Relaxed structures from a DFT study of amorphous Ru65O35; melt-quenched

They can include metastable forms, forms that only their symmetry keeps from distorting, and reference structures, such as a clean host or a free molecule. Many lattices were held, and may come from another functional. Learned potentials proposed many of the starting structures, and made any amorphous part.

A cell of the glass (49 O and 91 Ru atoms), relaxed in PBEsol with its volume free:
140
Lattice="12.0257 0 0 0 12.0257 0 0 0 12.0257" pbc="T T T"
Ru 6.887 3.913 0.091
O 5.596 5.367 0.146
O 7.504 8.902 0.138
O 3.572 3.247 0.342
Ru 9.249 8.042 0.312
Ru 7.816 1.238 0.514
Ru 0.267 0.095 0.593
Ru 5.145 1.94 0.589
O 3.106 10.941 0.572
Ru 11.214 2.353 0.686
O 1.279 4.109 0.721
Ru 1.832 2.098 0.837
Ru 11.34 4.965 0.897
O 3.368 5.894 0.957
O 2.238 8.381 0.965
Ru 8.341 10.557 1.064
O 0.582 10.288 1.279
O 7.96 5.062 1.415
Ru 0.383 8.317 1.484
Ru 4.741 4.338 1.595
O 0.507 6.362 1.57
Ru 3.885 7.766 1.613
Ru 9.022 3.428 1.695
Ru 9.917 0.44 1.821
O 10.452 7.984 1.909
O 10.13 10.52 1.858
Ru 6.138 0.101 2.184
O 5.897 7.544 2.227
O 2.549 0.942 2.339
O 4.465 9.526 2.278
Ru 3.738 11.352 2.271
Ru 6.597 2.62 2.527
Ru 6.43 9.54 2.463
Ru 9.726 5.963 2.645
Ru 0.494 1.316 2.822
Ru 1.455 3.731 2.752
O 3.558 3.521 2.91
Ru 7.756 7.322 2.926
Ru 10.982 3.465 3.137
Ru 4.342 1.636 3.216
O 5.63 5.127 3.225
Ru 9.379 9.228 3.22
Ru 7.644 4.76 3.432
Ru 0.061 5.839 3.451
O 3.621 7.138 3.492
O 0.815 7.774 3.563
Ru 8.904 1.89 3.735
Ru 8.15 11.455 3.718
O 0.453 11.839 3.883
Ru 5.523 6.96 4.156
O 3.903 11.927 4.221
Ru 10.675 0.15 4.334
O 1.717 2.592 4.348
Ru 5.678 10.949 4.399
Ru 6.557 1.307 4.74
Ru 2.199 6.542 4.696
Ru 11.606 8.751 4.718
Ru 5.612 3.79 4.847
Ru 3.044 4.098 4.81
Ru 7.196 8.902 4.788
Ru 9.799 4.871 4.943
Ru 9.451 7.376 4.965
Ru 0.491 3.953 5.151
O 11.215 10.596 5.575
Ru 10.548 2.435 5.669
Ru 7.969 3.265 5.671
O 4.633 7.603 5.732
Ru 7.317 5.791 5.823
O 1.282 9.119 5.783
Ru 9.305 9.999 5.781
Ru 11.844 6.409 5.949
Ru 8.776 0.581 6.067
Ru 4.379 5.691 6.159
O 4.991 10.513 6.268
Ru 4.539 0.451 6.382
O 2.871 1.37 6.514
O 0.433 2.664 6.62
Ru 6.981 10.916 6.612
Ru 4.054 2.917 6.938
Ru 1.932 5.31 6.875
Ru 5.531 8.713 7.018
Ru 10.739 8.308 7.103
Ru 0.531 10.373 7.091
Ru 8.131 8.146 7.174
Ru 6.508 1.669 7.282
Ru 9.531 5.906 7.329
Ru 1.615 7.813 7.293
Ru 6.132 4.228 7.408
O 6.56 7.031 7.373
O 2.367 11.055 7.375
Ru 11.509 4.123 7.558
O 0.218 0.251 7.707
Ru 9.1 3.292 7.738
O 3.357 8.782 7.691
O 9.568 11.897 7.786
Ru 2.356 0.68 8.432
Ru 1.808 3.182 8.357
Ru 10.704 1.226 8.483
Ru 9.066 10.158 8.478
O 7.233 3.093 8.614
Ru 3.437 5.816 8.698
Ru 11.924 6.443 8.753
O 5.572 9.728 8.76
Ru 4.627 1.117 8.947
O 10.417 5.091 8.895
Ru 6.584 11.493 8.905
O 11.923 2.758 9.05
O 5.252 5.014 8.99
Ru 2.324 9.972 9.036
O 7.981 8.632 9.201
Ru 11.906 9.004 9.167
O 9.21 2.136 9.334
Ru 4.258 8.119 9.287
Ru 4.088 3.521 9.498
Ru 9.739 7.796 9.457
Ru 0.25 11.539 9.56
Ru 1.942 7.484 9.983
Ru 7.16 1.686 10.096
O 2.158 3.305 10.266
O 5.758 7.515 10.363
Ru 6.655 9.39 10.437
Ru 0.767 1.761 10.628
O 0.978 5.95 10.736
Ru 8.285 11.451 10.684
O 8.133 4.587 10.836
O 5.69 2.869 10.85
Ru 10.276 9.932 10.89
O 4.27 0.667 10.979
Ru 2.367 11.931 11.04
Ru 10.441 0.579 11.062
Ru 9.113 2.993 11.226
Ru 11.581 7.503 11.18
O 10.953 3.82 11.396
Ru 2.568 4.873 11.397
Ru 4.375 6.761 11.445
Ru 0.814 9.895 11.383
Ru 3.316 9.206 11.512
O 5.127 9.971 11.517
Ru 5.966 11.76 11.582
O 10.195 6.319 11.951

A cell of the glass (49 O and 91 Ru atoms), relaxed in PBEsol with its volume free:
140
Lattice="11.9552 0 0 0 11.9552 0 0 0 11.9552" pbc="T T T"
Ru 8.268 5.531 0.005
Ru 10.957 2.079 0.066
Ru 2.584 4.052 0.061
Ru 6.104 8.559 0.056
Ru 8.737 9.01 0.056
Ru 4.407 10.604 0.151
Ru 8.25 2.747 0.293
Ru 9.279 0.078 0.409
O 9.143 7.186 0.559
Ru 2.926 8.447 0.637
Ru 5.537 3.048 0.67
Ru 1.214 10.308 1.025
Ru 10.372 4.495 1.176
Ru 0.69 5.684 1.246
Ru 10.738 10.089 1.196
O 4.958 6.466 1.34
Ru 7.223 10.689 1.317
Ru 2.504 0.52 1.401
O 4.713 9.036 1.453
Ru 10.939 7.502 1.636
Ru 5.247 0.394 1.798
Ru 0.706 3.062 1.758
Ru 3.107 6.168 1.813
Ru 11.714 0.452 1.921
O 7.366 5.465 1.883
Ru 7.569 1.204 2.154
Ru 3.351 3.414 2.284
Ru 1.242 7.962 2.343
Ru 10.037 2.325 2.527
Ru 5.519 4.978 2.455
O 3.795 1.514 2.678
Ru 7.83 3.787 2.727
O 1.323 1.381 2.783
Ru 2.87 10.269 2.837
O 6.931 9.462 2.854
Ru 8.845 9.41 2.989
Ru 9.468 11.695 2.951
O 9.762 4.262 3.135
Ru 5.539 2.498 3.233
O 9.732 7.739 3.186
Ru 11.866 10.196 3.384
O 4.766 11.124 3.447
Ru 5.159 9.079 3.469
Ru 1.806 5.079 3.724
O 0.395 3.631 3.868
O 5.591 7.052 3.869
Ru 3.634 6.898 4.176
O 1.602 7.049 4.16
O 1.617 10.827 4.18
O 3.351 8.895 4.303
Ru 2.052 2.57 4.417
O 6.991 3.079 4.423
Ru 8.544 1.68 4.527
Ru 4.075 4.324 4.501
Ru 10.886 0.685 4.688
O 11.738 8.859 4.765
O 7.073 0.373 4.918
Ru 10.554 3.347 4.854
O 10.971 6.36 4.855
Ru 5.138 0.571 4.987
O 3.239 0.971 5.007
Ru 9.977 8.104 5.127
O 0.718 1.258 5.362
O 5.531 8.952 5.394
Ru 8.644 11.234 5.385
O 8.227 7.622 5.472
O 7.062 5.353 5.683
Ru 6.515 7.141 5.697
Ru 0.532 7.24 5.827
Ru 1.951 11.698 5.853
O 8.912 3.002 5.955
Ru 5.918 3.912 6.019
O 9.781 9.832 6.049
O 2.006 3.377 6.24
O 5.354 2.007 6.262
Ru 3.784 8.445 6.346
Ru 4.16 5.94 6.506
O 7.303 10.221 6.458
O 11.352 3.43 6.605
Ru 11.063 5.347 6.605
Ru 5.384 10.478 6.644
O 3.349 10.561 6.591
O 1.943 8.248 6.804
Ru 10.724 11.381 6.913
O 10.838 7.427 7
O 0.63 10.713 7.013
Ru 1.647 5.263 7.095
O 8.908 0.131 7.213
Ru 0.76 2.253 7.292
O 2.169 0.916 7.396
Ru 3.623 3.731 7.435
O 9.289 5.25 7.37
Ru 8.28 3.63 7.688
O 5.772 0.015 7.867
O 11.428 0.928 7.892
Ru 5.666 7.391 7.898
Ru 5.288 1.967 8.235
O 7.29 1.976 8.223
Ru 7.329 9.566 8.278
Ru 5.832 4.63 8.438
Ru 1.267 7.505 8.47
Ru 3.401 10.499 8.541
O 8.737 8.26 8.557
O 10.78 10.179 8.646
Ru 7.74 0.038 8.774
O 9.704 2.775 8.784
O 7.105 6.125 8.837
Ru 10.712 7.927 8.93
Ru 3.348 5.682 9.025
Ru 0.82 10.227 9.026
Ru 2.885 1.202 9.125
Ru 11.832 5.545 9.099
Ru 1.67 3.644 9.245
Ru 9.138 5.848 9.216
Ru 11.561 1.905 9.56
O 4.152 7.484 9.652
Ru 5.213 9.276 9.713
Ru 5.105 11.854 9.763
Ru 4.163 3.379 9.94
Ru 6.971 2.91 9.967
Ru 7.45 7.717 9.976
Ru 2.569 8.815 10.137
Ru 9.546 10.741 10.13
Ru 9.112 1.388 10.233
Ru 9.737 3.864 10.484
O 10.309 8.828 10.663
Ru 7.158 10.456 10.748
Ru 2.327 11.322 10.781
Ru 1.707 6.502 11.005
Ru 0.205 4.21 11.207
Ru 1.476 1.842 11.274
Ru 10.755 6.291 11.301
Ru 0.205 8.659 11.301
Ru 11.727 11.687 11.25
Ru 4.383 6.562 11.412
O 6.535 6.711 11.406
O 6.919 4.111 11.547
Ru 4.058 1.257 11.576
O 4.467 4.492 11.557
Ru 6.745 0.769 11.657

A cell of the glass (49 O and 91 Ru atoms), relaxed in PBEsol with its volume free:
140
Lattice="11.9422 0 0 0 11.9422 0 0 0 11.9422" pbc="T T T"
Ru 11.212 0.295 0.026
O 5.812 9.797 0.126
Ru 3.52 4.06 0.226
Ru 8.569 1.023 0.263
Ru 8.965 3.966 0.277
O 3.341 7.814 0.335
O 4.119 1.043 0.415
O 0.141 6.793 0.393
O 0.904 9.357 0.48
Ru 1.462 11.317 0.702
Ru 11.089 8.48 0.855
Ru 2.402 1.904 0.994
Ru 11.22 5.099 1.074
O 7.733 5.258 1.195
O 9.7 9.966 1.225
O 7.168 0.216 1.391
Ru 5.651 1.699 1.438
Ru 5.864 4.291 1.455
O 5.43 6.329 1.522
Ru 3.427 6.273 1.697
O 9.526 7.537 1.725
O 10.271 3.56 1.793
O 11.723 11.703 1.893
Ru 11.163 1.811 1.968
O 2.489 0.217 2.098
O 9.321 1.189 2.077
Ru 1.59 4.521 2.114
O 1.021 2.603 2.328
O 1.626 6.478 2.352
Ru 8.353 9.017 2.372
O 6.776 2.915 2.515
Ru 3.863 3.251 2.626
O 11.655 8.652 2.72
O 4.376 9.43 2.806
O 5.095 0.328 2.921
Ru 10.561 10.348 3.03
O 11.156 5.809 3.09
Ru 9.212 6.092 3.092
O 7.48 7.382 3.136
Ru 8.409 11.835 3.192
O 7.168 10.311 3.428
Ru 5.897 6.06 3.539
O 4.013 6.965 3.552
Ru 3.449 0.892 3.705
Ru 0.621 7.328 3.795
O 9.047 4.253 3.902
O 10.901 1.726 3.952
Ru 5.283 10.627 4.014
Ru 1.863 2.855 4.239
Ru 5.777 3.532 4.221
O 1.841 8.704 4.197
Ru 3.503 5.161 4.272
O 1.581 0.902 4.363
Ru 3.63 8.718 4.367
O 11.722 10.705 4.549
Ru 0.376 4.903 4.638
Ru 9.224 2.39 4.783
O 4.768 1.784 4.934
Ru 8.659 9.942 4.914
Ru 10.281 0.037 4.995
Ru 7.812 5.158 5.026
O 1.819 6.141 5.025
O 5.584 8.878 5.048
O 3.482 10.604 5.036
O 7.312 2.468 5.162
Ru 7.214 7.578 5.158
O 11.358 7.944 5.202
Ru 9.685 6.988 5.493
Ru 11.658 2.419 5.609
O 5.941 11.543 5.643
Ru 7.76 0.486 5.674
O 10.788 5.333 5.8
Ru 5.468 5.45 5.946
Ru 4.127 3.2 6.146
Ru 2.24 1.263 6.175
Ru 11.045 9.705 6.161
O 3.629 7.96 6.473
O 1.129 9.717 6.724
Ru 4.702 0.817 6.795
Ru 6.725 3.476 6.835
Ru 1.461 3.824 6.761
Ru 3.127 6.067 6.827
Ru 3.07 10.766 6.941
Ru 5.604 8.122 7
Ru 6.938 10.4 6.993
Ru 8.77 8.563 7.142
O 6.616 1.447 7.233
Ru 9.762 1.673 7.213
Ru 7.57 6.247 7.335
Ru 9.305 11.14 7.3
Ru 10.964 4.059 7.406
O 0.409 7.176 7.369
O 3.197 4.214 7.569
Ru 0.734 11.318 7.784
O 9.221 5.2 7.906
Ru 0.327 1.866 7.993
Ru 10.63 6.577 8.152
Ru 2.784 0.838 8.513
Ru 5.217 5.934 8.481
Ru 0.76 8.772 8.497
O 8.46 2.548 8.608
O 5.873 3.965 8.58
Ru 4.927 10.227 8.635
Ru 3.509 7.954 8.693
Ru 1.333 6.288 8.833
Ru 6.187 0.35 8.863
Ru 10.287 9.426 8.957
Ru 4.648 2.433 9.067
Ru 0.779 3.94 9.349
Ru 7.701 10.09 9.303
Ru 10.759 11.886 9.373
Ru 10.355 2.59 9.512
Ru 8.427 4.386 9.512
Ru 8.554 7.729 9.517
Ru 2.461 10.421 9.546
Ru 3.187 4.696 9.576
Ru 6.007 8.059 9.566
Ru 8.456 0.696 9.703
Ru 1.002 0.491 10.261
O 8.022 6.07 10.448
Ru 11.44 7.392 10.429
Ru 2.516 2.447 10.48
Ru 4.333 0.338 10.577
Ru 10.725 4.934 10.558
Ru 5.539 4.448 10.72
Ru 1.952 7.986 10.721
Ru 0.159 9.974 10.708
Ru 4.169 6.637 10.859
Ru 4.264 9.216 10.949
Ru 6.381 1.922 10.965
O 7.391 3.605 10.98
Ru 9.445 10.558 11.223
Ru 1.455 5.403 11.435
Ru 6.809 11.377 11.352
O 9.875 2.412 11.478
O 3.063 10.86 11.472
Ru 0.019 2.761 11.59
Ru 7.496 8.864 11.583
Ru 6.605 6.44 11.879
Ru 9.234 6.804 11.853
